Relaxed point defects in CuAlO2 (R-3m)

Each is one defect in a periodic cell, named by the atoms that it adds and removes. Nearby atoms may have rearranged, and its site needn't be the most stable one. Unless it was free, the lattice is the bulk crystal's, which may come from another functional.

N in place of one O atom (Al38Cu38NO75, charge -1), relaxed in r2SCAN:
152
Lattice="-9.9572 -7.3913 0 1.4225 -12.3188 0 -1.4225 -5.7488 11.2953" pbc="T T T"
Cu -7.111 -17.261 0.002
Cu -8.535 -14.788 0
Cu -5.692 -14.787 0.002
Cu -2.843 -14.782 0.002
Cu -7.114 -12.317 0.003
Cu -4.265 -12.322 0.003
Cu -1.412 -12.314 0.005
Cu -8.545 -9.852 0.003
Cu -5.694 -9.856 0.002
Cu -2.841 -9.86 0.004
Cu 0 -9.869 0.003
Cu -7.124 -7.389 0.003
Cu -4.271 -7.393 0.003
Cu -1.42 -7.397 0.001
Cu -5.694 -4.931 0.004
Cu -2.846 -4.926 0.003
Cu 0.001 -4.927 0.003
Cu -1.412 -2.458 0.004
N -8.535 -19.712 1.783
O -7.083 -17.214 1.863
O -4.259 -17.244 1.868
O -8.533 -14.78 1.861
O -5.685 -14.778 1.866
O -2.851 -14.787 1.864
O -7.109 -12.328 1.866
O -4.275 -12.321 1.867
O -1.468 -12.314 1.865
O -8.519 -9.9 1.864
O -5.686 -9.861 1.864
O -2.853 -9.853 1.868
O -0.029 -9.822 1.864
O -7.068 -7.387 1.864
O -4.261 -7.393 1.865
O -1.427 -7.389 1.864
O -2.848 -4.936 1.865
O 0 -4.94 1.866
O -1.439 -2.507 1.864
Al -8.535 -18.105 2.759
Al -5.691 -18.071 2.827
Al -7.111 -15.61 2.826
Al -4.265 -15.604 2.825
Al -8.534 -13.147 2.823
Al -5.69 -13.142 2.825
Al -2.843 -13.14 2.828
Al 0.03 -13.125 2.759
Al -9.958 -10.677 2.827
Al -7.115 -10.677 2.827
Al -4.271 -10.677 2.825
Al -1.421 -10.68 2.828
Al -8.566 -8.197 2.759
Al -5.693 -8.214 2.827
Al -2.847 -8.214 2.825
Al 0.001 -8.218 2.826
Al -4.266 -5.751 2.826
Al -1.423 -5.753 2.824
Al -2.842 -3.285 2.827
O -7.089 -18.878 3.796
O -8.534 -16.433 3.774
O -5.677 -16.417 3.792
O -2.842 -16.426 3.789
O -7.109 -13.966 3.789
O -4.268 -13.96 3.79
O -1.418 -13.96 3.774
O -8.532 -11.517 3.79
O -5.693 -11.502 3.791
O -2.861 -11.494 3.793
O -0.024 -11.486 3.796
O -9.957 -9.064 3.795
O -7.118 -9.034 3.774
O -4.271 -9.034 3.79
O -1.434 -9.026 3.79
O -5.676 -6.567 3.792
O -2.844 -6.573 3.788
O 0 -6.577 3.787
O -1.425 -4.124 3.79
Cu -8.535 -21.36 5.642
Cu -7.105 -18.886 5.643
Cu -4.268 -18.888 5.649
Cu -8.533 -16.442 5.635
Cu -5.686 -16.427 5.649
Cu -2.843 -16.424 5.648
Cu -9.953 -13.969 5.645
Cu -7.111 -13.967 5.649
Cu -1.411 -13.955 5.635
Cu -8.535 -11.502 5.647
Cu -0.007 -11.495 5.643
Cu -7.125 -9.029 5.636
Cu -4.273 -9.036 5.649
Cu -1.426 -9.036 5.647
Cu -2.848 -6.574 5.646
Cu -1.422 -4.108 5.645
Cu -4.264 -13.961 5.65
Cu -5.693 -11.499 5.65
Cu -2.848 -11.496 5.65
O -8.535 -21.35 7.509
O -9.958 -18.888 7.51
O -7.113 -18.89 7.51
O -4.27 -18.891 7.513
O -8.533 -16.428 7.505
O -5.687 -16.427 7.513
O -2.846 -16.426 7.51
O 0 -16.421 7.504
O -9.952 -13.967 7.504
O -7.109 -13.965 7.512
O -4.266 -13.963 7.514
O -1.423 -13.958 7.505
O -8.534 -11.5 7.509
O -5.692 -11.501 7.514
O -2.847 -11.497 7.514
O -7.115 -9.036 7.506
O -4.272 -9.037 7.513
O -1.425 -9.036 7.509
O -2.851 -6.575 7.504
Al -8.536 -19.71 8.469
Al -5.692 -19.713 8.47
Al -9.957 -17.245 8.471
Al -7.113 -17.248 8.47
Al -4.265 -17.249 8.475
Al -1.42 -17.248 8.469
Al -8.535 -14.786 8.47
Al -5.689 -14.786 8.474
Al -2.84 -14.784 8.472
Al 0 -14.783 8.469
Al -9.959 -12.321 8.469
Al -7.116 -12.322 8.474
Al -4.267 -12.32 8.474
Al -1.422 -12.319 8.47
Al -8.538 -9.857 8.47
Al -5.694 -9.856 8.472
Al -2.846 -9.854 8.475
Al -4.269 -7.392 8.474
Al -1.423 -7.392 8.469
O -8.536 -22.996 9.428
O -9.958 -20.531 9.429
O -7.113 -20.533 9.431
O -8.535 -18.068 9.431
O -5.691 -18.07 9.432
O -2.844 -18.07 9.43
O -9.956 -15.605 9.428
O -7.112 -15.607 9.431
O -4.265 -15.605 9.432
O -1.42 -15.604 9.428
O -8.536 -13.145 9.428
O -5.69 -13.142 9.432
O -2.844 -13.141 9.431
O -7.114 -10.678 9.432
O -4.27 -10.677 9.432
O -1.423 -10.678 9.431
O -5.693 -8.215 9.431
O -2.847 -8.213 9.429
O -1.422 -5.751 9.399
Cu -1.422 -5.754 11.276

One O vacancy (Al20Cu20O39, charge +2), loosely relaxed in HSE06:
79
Lattice="0 9.8551 0 7.1123 4.1063 -5.6476 -7.1123 4.1063 -5.6476" pbc="T T T"
O -1.379 10.661 -9.42
O 1.373 10.658 -9.421
O -0.003 13.165 -9.445
O -1.427 15.667 -9.428
O 1.424 15.667 -9.428
Al -2.849 9.859 -8.491
Al 2.842 9.856 -8.489
Al -1.441 12.372 -8.48
Al 1.435 12.372 -8.48
Al -2.888 14.759 -8.476
Al -0.001 14.803 -8.503
Al 2.883 14.759 -8.476
Al -1.577 7.31 -8.323
Al 1.573 7.31 -8.321
Al -0.001 10.039 -8.321
O -0.001 6.669 -7.596
O -1.345 8.997 -7.599
O 1.342 8.996 -7.595
O -2.928 6.528 -7.466
O 2.925 6.529 -7.466
O -4.242 9.02 -7.517
O 4.238 9.021 -7.518
O -2.819 11.491 -7.52
O 2.815 11.49 -7.521
O -0.002 11.609 -7.477
O -4.292 13.943 -7.508
O 4.287 13.943 -7.506
O -1.425 14.016 -7.525
O 1.423 14.014 -7.524
Cu -1.419 4.134 -5.655
Cu 1.416 4.13 -5.654
Cu -0.002 6.608 -5.675
Cu -4.251 9.032 -5.657
Cu -1.398 9.014 -5.686
Cu 1.387 9.009 -5.683
Cu 4.247 9.037 -5.658
Cu -2.828 11.488 -5.655
Cu 2.826 11.493 -5.656
Cu -5.75 6.514 -5.637
Cu -2.883 6.547 -5.615
Cu 5.74 6.52 -5.637
Cu 2.875 6.551 -5.615
Cu -5.711 11.558 -5.648
Cu -0.001 11.557 -5.624
Cu 5.709 11.563 -5.646
Cu -4.343 13.936 -5.64
Cu 4.337 13.936 -5.639
O -4.316 4.081 -3.773
O -1.426 4.107 -3.789
O 1.419 4.106 -3.789
O 4.31 4.083 -3.772
O -2.861 6.56 -3.773
O -0.004 6.558 -3.801
O 2.853 6.56 -3.775
O -4.267 9.036 -3.794
O -1.44 9.019 -3.822
O 1.431 9.018 -3.82
O 4.262 9.038 -3.795
O -2.846 11.498 -3.79
O -0.004 11.506 -3.79
O 2.84 11.499 -3.789
Al -0.004 8.205 -2.859
Al -2.797 3.275 -2.825
Al -0.003 3.281 -2.821
Al 2.793 3.277 -2.825
Al -1.422 5.745 -2.821
Al 1.417 5.745 -2.821
Al -2.838 8.205 -2.828
Al 2.836 8.204 -2.828
Al -1.413 10.66 -2.846
Al 1.407 10.662 -2.848
O -1.407 2.444 -1.852
O 1.403 2.445 -1.852
O -0.002 4.926 -1.862
O -1.422 7.389 -1.862
O 1.417 7.39 -1.866
O -0.001 9.835 -1.925
Cu -0.001 4.939 -0.01
Cu -0.007 9.85 -0.015

One O vacancy (Al20Cu20O39, charge +1, atomic moments summing to 0.5 μB), loosely relaxed in HSE06:
79
Lattice="0 9.8551 0 7.1123 4.1063 -5.6476 -7.1123 4.1063 -5.6476" pbc="T T T"
Cu -0.011 8.204 -11.176
O -1.409 10.679 -9.43
O 1.396 10.678 -9.433
O -0.005 13.152 -9.445
O -1.439 15.626 -9.439
O 1.428 15.625 -9.44
Al -2.854 9.857 -8.495
Al 2.842 9.856 -8.495
Al -1.438 12.351 -8.48
Al 1.427 12.35 -8.48
Al -2.879 14.766 -8.482
Al -0.004 14.791 -8.505
Al 2.868 14.766 -8.48
Al -1.526 7.338 -8.418
Al 1.518 7.336 -8.418
Al -0.005 9.974 -8.413
O -0.004 6.645 -7.597
O -1.365 9.002 -7.596
O 1.356 9 -7.595
O -2.889 6.549 -7.499
O 2.88 6.549 -7.497
O -4.256 9.027 -7.523
O 4.245 9.027 -7.524
O -2.833 11.49 -7.523
O 2.824 11.489 -7.521
O -0.004 11.553 -7.497
O -4.283 13.948 -7.517
O 4.273 13.946 -7.514
O -1.426 13.995 -7.525
O 1.418 13.993 -7.524
Cu -1.424 4.122 -5.658
Cu 1.413 4.12 -5.658
Cu -0.005 6.603 -5.685
Cu -4.265 9.032 -5.66
Cu -1.4 9.017 -5.687
Cu 1.389 9.016 -5.686
Cu 4.252 9.036 -5.661
Cu -5.708 11.539 -5.66
Cu -2.84 11.488 -5.656
Cu 2.827 11.488 -5.656
Cu 5.702 11.541 -5.658
Cu -4.326 13.945 -5.653
Cu 4.317 13.943 -5.65
Cu -5.735 6.53 -5.65
Cu 5.721 6.532 -5.648
Cu -2.869 6.559 -5.641
Cu 2.857 6.56 -5.64
Cu -0.006 11.523 -5.636
O -4.284 4.091 -3.787
O -1.428 4.107 -3.794
O 1.413 4.105 -3.794
O 4.272 4.09 -3.785
O -2.858 6.564 -3.79
O -0.007 6.568 -3.808
O 2.844 6.564 -3.789
O -4.27 9.032 -3.795
O -1.432 9.028 -3.814
O 1.418 9.027 -3.813
O 4.258 9.033 -3.796
O -2.844 11.493 -3.791
O -0.007 11.496 -3.786
O 2.831 11.494 -3.791
Al -2.817 3.275 -2.831
Al -0.007 3.281 -2.829
Al 2.805 3.277 -2.832
Al -1.424 5.749 -2.833
Al 1.413 5.748 -2.833
Al -2.843 8.207 -2.835
Al -0.007 8.216 -2.838
Al 2.832 8.207 -2.836
Al -1.413 10.662 -2.824
Al 1.401 10.661 -2.825
O -1.418 2.455 -1.861
O 1.408 2.455 -1.863
O -0.005 4.928 -1.872
O -1.427 7.388 -1.874
O 1.416 7.388 -1.876
O -0.005 9.842 -1.865
Cu -0.005 4.933 -0.014

One O vacancy (Al20Cu20O39), relaxed in HSE06:
79
Lattice="0 9.8551 0 7.1123 4.1063 -5.6476 -7.1123 4.1063 -5.6476" pbc="T T T"
Cu -0.005 8.212 -10.915
O -1.434 10.695 -9.434
O 1.429 10.695 -9.437
O -0.002 13.143 -9.433
O -1.438 15.59 -9.444
O 1.435 15.589 -9.443
Al -1.456 7.376 -8.51
Al 1.452 7.375 -8.511
Al -2.852 9.857 -8.482
Al -0.002 9.891 -8.505
Al 2.85 9.858 -8.485
Al -1.428 12.331 -8.467
Al 1.425 12.33 -8.467
Al -2.862 14.78 -8.473
Al -0.002 14.785 -8.488
Al 2.859 14.779 -8.471
O -0.002 6.617 -7.58
O -1.386 9.013 -7.575
O 1.384 9.013 -7.577
O -2.851 6.569 -7.515
O 2.85 6.57 -7.516
O -4.263 9.036 -7.512
O 4.262 9.037 -7.514
O -2.843 11.493 -7.509
O -0.001 11.507 -7.508
O 2.842 11.492 -7.51
O -4.269 13.957 -7.509
O -1.421 13.974 -7.511
O 1.42 13.974 -7.512
O 4.27 13.954 -7.509
Cu -2.842 6.576 -5.655
Cu -0.001 6.601 -5.682
Cu 2.841 6.575 -5.655
Cu -1.395 9.023 -5.676
Cu 1.401 9.028 -5.677
Cu 4.262 9.041 -5.651
Cu -5.698 11.522 -5.657
Cu 5.703 11.521 -5.658
Cu -4.295 13.959 -5.652
Cu 4.299 13.954 -5.651
Cu -1.421 4.114 -5.649
Cu 1.419 4.114 -5.649
Cu -5.708 6.547 -5.648
Cu 5.707 6.547 -5.646
Cu -4.269 9.035 -5.648
Cu -2.842 11.491 -5.642
Cu -0.002 11.489 -5.64
Cu 2.837 11.487 -5.646
O -4.248 4.105 -3.792
O -1.419 4.106 -3.788
O 1.416 4.107 -3.787
O 4.246 4.106 -3.793
O -2.843 6.572 -3.793
O -0.001 6.577 -3.801
O 2.842 6.573 -3.792
O -4.265 9.032 -3.783
O -1.419 9.037 -3.794
O 1.416 9.038 -3.795
O 4.262 9.035 -3.786
O -2.834 11.494 -3.777
O -0.001 11.494 -3.775
O 2.831 11.495 -3.783
Al -2.831 3.281 -2.823
Al -0.001 3.285 -2.824
Al 2.83 3.281 -2.824
Al -1.418 5.752 -2.833
Al 1.417 5.753 -2.833
Al -2.84 8.212 -2.832
Al 0.001 8.231 -2.804
Al 2.838 8.214 -2.831
Al -1.403 10.664 -2.793
Al 1.402 10.664 -2.794
O -1.419 2.467 -1.856
O 1.419 2.467 -1.858
O 0 4.933 -1.866
O -1.423 7.389 -1.871
O 1.424 7.389 -1.87
O -0.001 9.85 -1.806
Cu -0.001 4.932 -0.003

One interstitial H atom (Al13Cu13HO26, net moment 1 μB), relaxed in r2SCAN with the lattice free:
53
Lattice="-4.2714 -4.1102 5.6629 -5.6952 1.6441 -5.6629 1.4238 -5.7542 -5.663" pbc="T T T"
O -4.257 -4.104 -9.484
Al -5.683 -4.928 -8.517
Al -2.835 -4.931 -8.518
Al -4.262 -2.46 -8.507
O -4.243 -5.759 -7.571
O -5.684 -3.266 -7.571
O -2.838 -3.294 -7.535
Cu -7.129 -5.764 -5.676
Cu -4.236 -5.762 -5.676
Cu -1.429 -5.754 -5.683
H -5.683 -4.928 -5.668
Cu -5.684 -3.258 -5.676
Cu -2.827 -3.286 -5.675
Cu -4.27 -0.83 -5.679
O -5.685 -8.213 -3.812
O -7.123 -5.758 -3.782
O -4.244 -5.76 -3.782
O -1.414 -5.749 -3.821
O -5.682 -3.265 -3.782
O -2.837 -3.287 -3.812
O 0.013 -3.272 -3.821
O -7.107 -0.821 -3.821
O -4.25 -0.824 -3.821
Al -1.409 -4.104 -2.855
Al -5.685 -6.573 -2.835
Al -2.836 -6.575 -2.844
Al -7.107 -4.104 -2.835
Al -4.258 -4.107 -2.835
Al -5.68 -1.638 -2.844
Al -2.834 -1.641 -2.847
O -4.261 -7.404 -1.874
O -1.427 -7.403 -1.908
O -8.538 -4.922 -1.874
O -5.683 -4.928 -1.87
O -2.825 -4.925 -1.872
O -7.115 -2.455 -1.872
O -4.25 -2.458 -1.874
O -1.41 -2.461 -1.884
O -2.836 0.002 -1.884
Cu -2.83 -9.843 -0.02
Cu -4.244 -7.397 -0.016
Cu -5.683 -4.928 -0.01
Cu -2.838 -4.919 -0.012
Cu -7.113 -2.469 -0.012
Cu -1.4 -2.475 -0.02
Cu -4.265 -2.447 -0.016
O -4.27 -2.467 1.842
O -5.683 -4.928 1.851
O -2.832 -4.928 1.851
Al -4.259 -5.748 2.816
Al -5.685 -3.285 2.816
Al -2.838 -3.283 2.808
O -4.261 -4.105 3.779

One interstitial Na atom (Al38Cu38NaO76, charge +1), relaxed in r2SCAN:
153
Lattice="-9.9572 -7.3913 0 1.4225 -12.3188 0 -1.4225 -5.7488 11.2953" pbc="T T T"
Cu -7.108 -17.247 0.005
Cu -8.535 -14.781 -0.001
Cu -7.111 -12.316 0.004
Cu -8.535 -9.855 0.011
Cu -5.69 -9.851 0.013
Cu -2.844 -9.855 0.008
Cu 0.002 -9.856 0.001
Cu -9.954 -7.393 0.003
Cu -7.109 -7.392 0.014
Cu -4.269 -7.39 0.011
Cu -1.427 -7.393 0.005
Cu -5.689 -4.924 -0.001
Cu -0.003 -4.928 0
O -2.846 -14.781 1.842
O -8.529 -19.711 1.867
O -7.109 -17.247 1.868
O -4.269 -17.242 1.868
O -8.535 -14.782 1.861
O -5.692 -14.777 1.856
O -7.115 -12.312 1.868
O -4.27 -12.311 1.86
O -1.42 -12.317 1.852
O -8.538 -9.857 1.876
O -2.842 -9.856 1.874
O 0.004 -9.856 1.863
O -5.691 -9.847 1.882
O -7.107 -7.394 1.883
O -4.273 -7.394 1.88
O -1.426 -7.395 1.868
O -2.848 -4.931 1.859
O -0.004 -4.93 1.862
O -1.422 -2.465 1.852
Al -8.533 -18.067 2.823
Al -5.688 -18.064 2.829
Al -7.114 -15.599 2.815
Al -4.267 -15.595 2.812
Al -8.537 -13.143 2.817
Al -5.691 -13.137 2.82
Al -2.845 -13.142 2.803
Al -0.003 -13.139 2.808
Al -9.963 -10.68 2.82
Al -7.115 -10.675 2.832
Al -4.266 -10.675 2.829
Al -1.417 -10.679 2.818
Al -8.535 -8.214 2.832
Al -5.69 -8.211 2.825
Al -2.845 -8.214 2.831
Al 0.004 -8.213 2.817
Al -1.424 -5.75 2.82
Al -4.269 -5.746 2.825
Al -2.844 -3.283 2.803
O -7.113 -18.887 3.793
O -8.532 -16.423 3.788
O -5.695 -16.407 3.788
O -2.837 -16.407 3.782
O -7.113 -13.959 3.787
O -4.265 -13.958 3.78
O -1.424 -13.961 3.776
O -8.548 -11.511 3.793
O -5.689 -11.498 3.792
O -2.834 -11.513 3.786
O 0.001 -11.501 3.785
O -9.976 -9.036 3.789
O -7.124 -9.039 3.822
O -4.256 -9.039 3.82
O -1.406 -9.036 3.792
O -5.689 -6.552 3.819
O -2.845 -6.568 3.79
O -0.001 -6.573 3.789
O -1.428 -4.106 3.783
Cu -8.684 -21.34 5.649
Cu -7.144 -18.867 5.647
Cu -4.264 -18.196 5.634
Cu -5.778 -16.302 5.649
Cu -2.753 -16.303 5.644
Cu -4.27 -13.958 5.645
Cu -1.423 -13.963 5.641
Cu -2.778 -11.636 5.646
Cu -5.693 -11.535 5.647
Cu 0.004 -11.498 5.647
Cu -7.713 -9.385 5.634
Cu -3.654 -9.38 5.633
Cu -2.814 -6.549 5.644
Cu -1.425 -4.11 5.646
Cu -8.526 -16.418 5.651
Cu -9.955 -13.97 5.651
Cu -7.12 -13.958 5.651
Cu -8.606 -11.636 5.653
Cu -1.264 -9.02 5.651
Na -5.684 -8.22 5.761
O -8.55 -21.354 7.508
O -9.956 -18.888 7.51
O -7.117 -18.884 7.501
O -4.268 -18.874 7.465
O -8.533 -16.423 7.514
O -5.699 -16.41 7.51
O -2.837 -16.411 7.506
O 0.001 -16.425 7.509
O -9.955 -13.963 7.514
O -7.114 -13.961 7.515
O -4.269 -13.962 7.51
O -1.423 -13.962 7.507
O -8.545 -11.512 7.513
O -5.692 -11.505 7.502
O -2.836 -11.512 7.507
O -7.126 -9.044 7.466
O -4.254 -9.043 7.464
O -1.404 -9.034 7.51
O -2.838 -6.568 7.498
Al -7.116 -22.176 8.478
Al -8.537 -19.709 8.473
Al -5.698 -19.705 8.453
Al -9.952 -17.248 8.484
Al -7.114 -17.243 8.477
Al -4.267 -17.242 8.475
Al -1.42 -17.244 8.471
Al -8.534 -14.783 8.484
Al -5.691 -14.778 8.486
Al -2.845 -14.779 8.48
Al -0.003 -14.785 8.48
Al -9.961 -12.322 8.485
Al -7.114 -12.322 8.48
Al -4.267 -12.322 8.474
Al -1.419 -12.321 8.48
Al -5.69 -9.865 8.456
Al -2.842 -9.858 8.475
Al -4.259 -7.387 8.451
Al -1.418 -7.391 8.476
O -8.535 -22.994 9.435
O -9.957 -20.531 9.434
O -7.11 -20.531 9.419
O -8.531 -18.069 9.435
O -5.687 -18.07 9.421
O -2.846 -18.07 9.417
O -9.957 -15.604 9.441
O -7.112 -15.603 9.443
O -4.266 -15.605 9.436
O -1.422 -15.605 9.434
O -8.536 -13.141 9.443
O -5.689 -13.137 9.438
O -2.845 -13.14 9.436
O -7.112 -10.673 9.425
O -4.268 -10.675 9.42
O -1.423 -10.676 9.432
O -5.69 -8.212 9.385
O -2.848 -8.214 9.418
O -1.426 -5.751 9.434
Cu -7.111 -20.527 11.286
Cu -4.269 -20.531 11.266
Cu -5.69 -18.065 11.289
Cu -2.844 -18.069 11.282
Cu -4.273 -10.678 11.287
Cu -2.847 -8.213 11.283

One interstitial Ag atom (AgAl20Cu20O40, charge -1), loosely relaxed in r2SCAN:
81
Lattice="0 9.8551 0 7.1123 4.1063 -5.6476 -7.1123 4.1063 -5.6476" pbc="T T T"
O 0.017 8.205 -9.442
O -1.42 10.696 -9.442
O 1.427 10.676 -9.415
O -0.018 13.144 -9.42
O -1.417 15.593 -9.427
O 1.411 15.608 -9.411
Al -1.423 7.393 -8.479
Al 1.416 7.385 -8.453
Al 2.846 9.845 -8.456
Al -2.847 9.859 -8.477
Al 0.007 9.859 -8.488
Al -1.427 12.317 -8.463
Al 1.418 12.322 -8.456
Al -2.849 14.778 -8.476
Al -0.01 14.784 -8.456
Al 2.837 14.779 -8.445
O -1.4 9.051 -7.579
O -2.851 6.541 -7.549
O -0.013 6.575 -7.511
O 2.835 6.561 -7.499
O 1.445 9.025 -7.516
O 4.263 9.001 -7.493
O -4.305 9.054 -7.543
O -2.845 11.492 -7.509
O 0.005 11.522 -7.518
O 2.835 11.493 -7.489
O -4.272 13.943 -7.505
O -1.424 13.951 -7.503
O 1.397 13.974 -7.489
O 4.254 13.964 -7.482
Ag -2.723 8.239 -5.679
Cu -7.099 4.113 -5.642
Cu 1.403 4.128 -5.636
Cu 4.25 4.117 -5.635
Cu -2.926 5.883 -5.63
Cu -5.614 6.604 -5.636
Cu -0.068 6.631 -5.639
Cu 2.847 6.572 -5.641
Cu 5.675 6.574 -5.644
Cu 1.586 9.006 -5.639
Cu 4.264 9.011 -5.634
Cu 6.973 9.037 -5.639
Cu -4.846 9.315 -5.627
Cu -0.725 9.46 -5.631
Cu -2.813 11.401 -5.631
Cu 2.837 11.486 -5.636
Cu 5.689 11.484 -5.632
Cu -5.768 11.572 -5.632
Cu 0.082 11.658 -5.635
Cu -4.341 13.822 -5.638
Cu -1.376 13.872 -5.637
O -4.273 4.071 -3.771
O -1.424 4.08 -3.771
O 1.404 4.101 -3.782
O 4.255 4.104 -3.783
O -0.012 6.568 -3.766
O 2.838 6.582 -3.783
O 1.442 9.027 -3.763
O 4.265 9.032 -3.771
O -2.85 11.483 -3.756
O 0.01 11.514 -3.752
O 2.832 11.485 -3.782
O -2.85 6.526 -3.723
O -1.403 9.042 -3.697
O -4.309 9.05 -3.73
Al -2.85 3.266 -2.816
Al -0.001 3.279 -2.799
Al 2.838 3.284 -2.821
Al -1.432 5.739 -2.808
Al 1.409 5.751 -2.838
Al -2.849 8.208 -2.782
Al -0.006 8.212 -2.805
Al 2.845 8.204 -2.808
Al -1.423 10.669 -2.798
Al 1.425 10.675 -2.811
O 1.429 2.468 -1.857
O -0.022 4.921 -1.863
O 1.411 7.398 -1.854
O -1.427 2.455 -1.85
O -1.424 7.377 -1.833
O 0.021 9.867 -1.841

One interstitial Ag atom (AgAl38Cu38O76, charge +1), relaxed in r2SCAN:
153
Lattice="-9.9572 -7.3913 0 1.4225 -12.3188 0 -1.4225 -5.7488 11.2953" pbc="T T T"
Cu -7.115 -17.247 0.004
Cu -8.535 -14.781 0.001
Cu -5.693 -14.774 0.002
Cu -7.112 -12.317 0.001
Cu -4.271 -12.315 0.002
Cu -1.416 -12.316 0
Cu -8.54 -9.858 0
Cu -5.692 -9.851 -0.001
Cu -2.838 -9.853 0.001
Cu 0.004 -9.855 0.002
Cu -7.113 -7.392 0
Cu -1.422 -7.392 0.001
Cu -5.69 -4.922 0.001
Cu -2.847 -4.931 0.002
Cu 0.001 -4.931 0.004
Cu -1.421 -2.462 -0.001
Cu 0.001 0 0
O -8.533 -19.708 1.864
O -7.111 -17.244 1.866
O -4.268 -17.23 1.862
O -8.535 -14.782 1.863
O -5.692 -14.773 1.864
O -2.844 -14.777 1.853
O -7.115 -12.316 1.865
O -4.268 -12.315 1.865
O -1.419 -12.319 1.861
O -8.548 -9.862 1.862
O -5.69 -9.852 1.864
O -2.832 -9.861 1.862
O 0.007 -9.856 1.864
O -7.11 -7.391 1.865
O -4.269 -7.391 1.864
O -1.422 -7.392 1.865
O -2.845 -4.927 1.864
O -0.006 -4.931 1.865
O -1.425 -2.464 1.86
Al -8.531 -18.066 2.826
Al -5.691 -18.06 2.816
Al -7.114 -15.597 2.817
Al -4.267 -15.592 2.817
Al -8.538 -13.144 2.817
Al -5.691 -13.135 2.826
Al -2.844 -13.142 2.813
Al -0.002 -13.139 2.815
Al -9.965 -10.68 2.82
Al -7.117 -10.68 2.816
Al -4.263 -10.679 2.816
Al -1.414 -10.679 2.82
Al -8.541 -8.213 2.816
Al -5.69 -8.211 2.797
Al -2.838 -8.213 2.816
Al 0.005 -8.213 2.817
Al -1.425 -5.751 2.825
Al -4.265 -5.741 2.815
Al -2.844 -3.28 2.812
O -7.107 -18.89 3.788
O -8.53 -16.423 3.789
O -5.696 -16.405 3.789
O -2.837 -16.405 3.787
O -7.115 -13.957 3.789
O -4.266 -13.955 3.787
O -1.423 -13.96 3.785
O -8.548 -11.512 3.79
O -5.69 -11.49 3.788
O -2.832 -11.511 3.788
O 0.004 -11.499 3.788
O -7.147 -9.052 3.78
O -4.233 -9.051 3.782
O -9.975 -9.035 3.789
O -1.404 -9.036 3.79
O -2.85 -6.572 3.787
O -0.002 -6.574 3.789
O -5.689 -6.527 3.781
O -1.427 -4.107 3.788
Cu -8.685 -21.339 5.65
Cu -7.109 -18.888 5.646
Cu -4.257 -18.18 5.642
Cu -8.526 -16.421 5.648
Cu -5.776 -16.298 5.649
Cu -2.753 -16.295 5.648
Cu -9.961 -13.971 5.648
Cu -7.12 -13.954 5.648
Cu -4.271 -13.953 5.648
Cu -1.423 -13.958 5.647
Cu -8.609 -11.638 5.65
Cu -2.776 -11.626 5.648
Cu -5.692 -11.491 5.646
Cu 0.008 -11.498 5.649
Cu -7.722 -9.393 5.641
Cu -3.674 -9.376 5.642
Cu -2.848 -6.57 5.645
Cu -1.426 -4.112 5.648
Cu -1.276 -9.026 5.65
Ag -5.708 -8.203 5.679
O -8.553 -21.353 7.511
O -9.955 -18.888 7.509
O -7.111 -18.887 7.505
O -4.267 -18.847 7.51
O -8.532 -16.424 7.508
O -5.697 -16.408 7.51
O -2.837 -16.408 7.509
O -0.002 -16.425 7.509
O -9.959 -13.963 7.508
O -7.115 -13.958 7.508
O -4.268 -13.958 7.509
O -1.422 -13.96 7.508
O -8.547 -11.511 7.51
O -5.691 -11.495 7.505
O -2.834 -11.51 7.509
O -7.149 -9.054 7.51
O -4.233 -9.053 7.508
O -1.405 -9.035 7.511
O -2.845 -6.57 7.503
Al -7.125 -22.18 8.494
Al -8.537 -19.708 8.474
Al -5.701 -19.702 8.473
Al -9.95 -17.247 8.48
Al -7.113 -17.242 8.475
Al -4.267 -17.232 8.493
Al -1.42 -17.243 8.473
Al -8.535 -14.781 8.475
Al -5.692 -14.774 8.479
Al -2.844 -14.775 8.48
Al -0.005 -14.785 8.481
Al -9.963 -12.324 8.48
Al -7.115 -12.32 8.474
Al -4.266 -12.32 8.473
Al -1.418 -12.32 8.481
Al -5.691 -9.866 8.473
Al -2.834 -9.861 8.493
Al -4.257 -7.384 8.472
Al -1.419 -7.391 8.474
O -8.54 -22.998 9.437
O -9.958 -20.531 9.434
O -7.12 -20.529 9.435
O -8.531 -18.067 9.432
O -5.694 -18.06 9.435
O -2.84 -18.061 9.434
O -9.954 -15.603 9.433
O -7.113 -15.599 9.433
O -4.268 -15.597 9.434
O -1.423 -15.602 9.435
O -8.537 -13.142 9.433
O -5.691 -13.136 9.43
O -2.844 -13.139 9.435
O -7.116 -10.682 9.434
O -4.265 -10.682 9.434
O -1.417 -10.677 9.437
O -5.691 -8.211 9.402
O -2.839 -8.211 9.433
O -1.425 -5.75 9.431
Cu -4.269 -20.527 11.28
Cu -5.691 -13.137 11.294
